Relaxed surfaces of TlSn2Se3 (P-3m1)

Miller indices refer to the conventional cell with roughly a = 4.2 Å, c = 10.5 Å. A slab's termination, or an adsorbate's site, needn't be the most stable one. Unless it was free, the lattice is the bulk crystal's, which may come from another functional.

A (0001) slab (6 Se, 4 Sn and 2 Tl atoms), relaxed in r2SCAN+rVV10:
12
Lattice="4.1588 0 0 0 7.2032 0 0 0 25.2739" pbc="T T F"
Tl 0 0.021 7.433
Se 2.079 1.106 9.34
Se 0 4.844 9.293
Sn 2.079 5.937 10.835
Sn 0 2.425 10.93
Se 0 0.009 12.603
Se 2.079 3.593 12.671
Sn 2.079 1.177 14.344
Sn 0 4.868 14.439
Se 0 2.496 15.934
Se 2.079 5.961 15.981
Tl 2.079 3.581 17.841

A (0001) slab (3 Se, 2 Sn and 1 Tl atoms), relaxed in r2SCAN+rVV10 with the first 2 atoms held:
6
Lattice="4.1588 0 0 -2.0794 3.6016 0 0 0 23.1629" pbc="T T F"
Se 0 0 10.526
Sn 2.079 1.201 12.28
Se 2.079 1.201 7.225
Sn 0 2.401 8.636
Se 0 2.401 14.054
Tl 0 0 15.876

A (10-13) slab (30 Se, 20 Sn and 10 Tl atoms), relaxed in r2SCAN+rVV10:
60
Lattice="8.3175 0 0 2.0794 15.3292 0 0 0 27.1741" pbc="T T F"
Tl 2.077 15.05 7.574
Sn 8.314 3.853 7.997
Sn 4.16 4.185 7.998
Se 2.06 1.837 8.135
Se 6.257 1.844 8.133
Se 2.106 6.09 8.46
Se 6.215 6.073 8.461
Sn 4.151 8.429 8.746
Sn 8.318 8.55 8.755
Se 2.079 10.322 9.389
Se 6.239 10.326 9.423
Tl 4.173 12.572 9.72
Tl 8.303 12.576 9.711
Se 6.238 15.071 10.629
Sn 2.088 1.608 10.739
Sn 6.228 1.61 10.739
Se 2.08 15.061 10.681
Se 4.157 3.666 10.797
Se 8.319 3.67 10.841
Sn 2.071 5.811 11.116
Sn 6.246 5.811 11.119
Se 4.153 7.632 11.389
Se 8.323 7.634 11.366
Tl 6.238 10.037 12.427
Tl 2.082 10.055 12.395
Se 4.175 12.509 12.985
Se 8.301 12.511 12.976
Sn 2.079 14.384 13.327
Sn 6.24 14.431 13.263
Se 2.079 1.318 13.587
Se 6.238 1.318 13.587
Sn 4.159 3.581 13.848
Sn 8.316 3.534 13.911
Se 2.063 5.456 14.189
Se 6.255 5.454 14.198
Tl 8.317 7.929 14.747
Tl 4.156 7.91 14.779
Se 2.085 10.333 15.785
Se 6.233 10.332 15.808
Sn 4.167 12.155 16.058
Sn 8.31 12.154 16.055
Se 6.237 14.296 16.333
Sn 2.071 1.028 16.435
Sn 6.248 1.026 16.435
Se 2.082 14.299 16.377
Se 4.158 2.905 16.493
Se 8.318 2.894 16.545
Tl 2.065 5.393 17.454
Tl 6.253 5.39 17.463
Se 4.159 7.644 17.786
Se 8.317 7.64 17.751
Sn 6.238 9.416 18.419
Sn 2.087 9.537 18.428
Se 4.132 11.875 18.714
Se 8.34 11.892 18.713
Se 2.099 0.799 19.039
Se 6.219 0.792 19.041
Sn 2.079 13.78 19.176
Sn 6.242 14.112 19.177
Tl 4.161 2.915 19.601

A (01-12) slab (30 Se, 20 Sn and 10 Tl atoms), relaxed in r2SCAN+rVV10 with the first 24 atoms held:
60
Lattice="8.3175 0 0 0 13.0433 0 0 0 29.4129" pbc="T T F"
Se 2.079 5.075 12.071
Se 6.238 5.075 12.071
Sn 0 11.299 12.268
Sn 4.159 11.299 12.268
Sn 2.079 7.711 13.205
Sn 6.238 7.711 13.205
Se 0 0.892 13.402
Se 4.159 0.892 13.402
Tl 0 3.978 14.238
Tl 4.159 3.978 14.238
Se 2.079 10.5 14.238
Se 6.238 10.5 14.238
Se 0 7.064 15.074
Se 4.159 7.064 15.074
Sn 2.079 0.245 15.271
Sn 6.238 0.245 15.271
Sn 0 9.7 16.208
Sn 4.159 9.7 16.208
Se 2.079 2.881 16.405
Se 6.238 2.881 16.405
Tl 2.079 5.967 17.241
Tl 6.238 5.967 17.241
Se 0 12.489 17.241
Se 4.159 12.489 17.241
Sn 2.076 3.886 7.529
Se 4.217 9.823 7.597
Se 8.265 9.823 7.6
Tl 4.182 12.788 8.191
Tl 8.297 12.787 8.196
Se 2.075 6.462 8.5
Se 6.244 6.586 8.559
Se 4.173 3.356 9.146
Se 8.303 3.356 9.157
Sn 6.24 9.213 9.216
Sn 2.084 9.357 9.232
Sn 4.185 5.785 10.214
Sn 8.294 5.783 10.224
Se 6.238 11.848 10.273
Se 2.082 11.946 10.307
Tl 2.085 2.044 11.148
Tl 6.234 1.94 11.17
Se 8.275 8.446 11.238
Se 4.203 8.451 11.239
Sn 4.157 2.199 18.189
Sn 0.004 2.154 18.295
Se 2.058 9.031 18.303
Se 6.252 9.051 18.272
Sn 2.151 11.649 19.255
Sn 6.154 11.678 19.262
Se 0.002 4.936 19.55
Se 4.162 4.828 19.562
Se 2.066 1.554 20.417
Se 6.254 1.557 20.43
Tl 8.297 8.162 20.361
Tl 4.167 8.293 20.453
Se 4.141 11.233 21.02
Se 0.014 11.324 21.091
Sn 2.072 4.133 21.213
Sn 6.25 4.139 21.216
Sn 0.006 0.769 22.056
